Tetragonal Sc2FeTl4Sn2 from first principles

This crystal was modelled from Sc2FeAl4Si2 (I4/mmm; itself a constructed crystal) by replacing Si by Sn, then replacing Al by Tl.

How was it computed?
Structure relaxed by PBEsol in our DFT code. Relaxed separately: the hybrid HSE06 (our DFT code), the machine-learned potential MACE-MPA-0 and r2SCAN (our DFT code).

Computing times, on virtual CPUs of a shared AMD EPYC server
Method | k-points | One run
PBEsol (our DFT code) | 7×7×7 | 87 s on 1 CPU
r2SCAN (our DFT code) | 7×7×7 | 90 s on 1 CPU
TM (VASP) | 7×7×7 | not given
HSE06 (our DFT code) | 7×7×7 | 3.2 min on 16 CPUs
MACE-MPA-0 | n/a | under 1 s on 1 CPU
One run is the wall time to compute the 9-atom cell from scratch, at fixed geometry with those k-points, plus any analysis of its bands, orbitals and charges, which differs between methods.

HSE06 tends to make a metal's bands too wide and its moments too large, so a GGA is often nearer to measurement. The density of states is a broadened average over interpolated bands, and can be 20% or more from the value at the Fermi level itself. The spins were started parallel, and another order may lie lower.

What does the calculation predict?
Property | PBEsol | HSE06 | MACE-MPA-0 | r2SCAN
Formation energy (eV/atom) | −0.041 | n/a | 0.013 | n/a
Spin moment per atom (μB) | 0.10 | 0.29 | n/a | 0.24
Volume per atom (Å³) | 23.05 | n/a | 24.59 | n/a
Density of states at E_F (states/eV per atom) | 0.73 | 0.34 | n/a | 0.46
Highest phonon at Γ (cm⁻¹) | 202 | n/a | 159 | n/a

It has no band gap in PBEsol. It has none in HSE06 either. Local-orbital PBEsol in the program CP2K has no result, as it failed a test of convergence.

What is known of its stability?
At 0 K, PBEsol finds it unstable against strain.

Where are the atoms?
{"space_group": "I4/mmm (No. 139)", "abc_angstrom": [4.457, 4.457, 20.886], "angles": [90, 90, 90], "sites": [["Tl", "8g", 0, 0.5, 0.0732], ["Sn", "4e", 0, 0, 0.3116], ["Sc", "4e", 0, 0, 0.174], ["Fe", "2a", 0, 0, 0]]}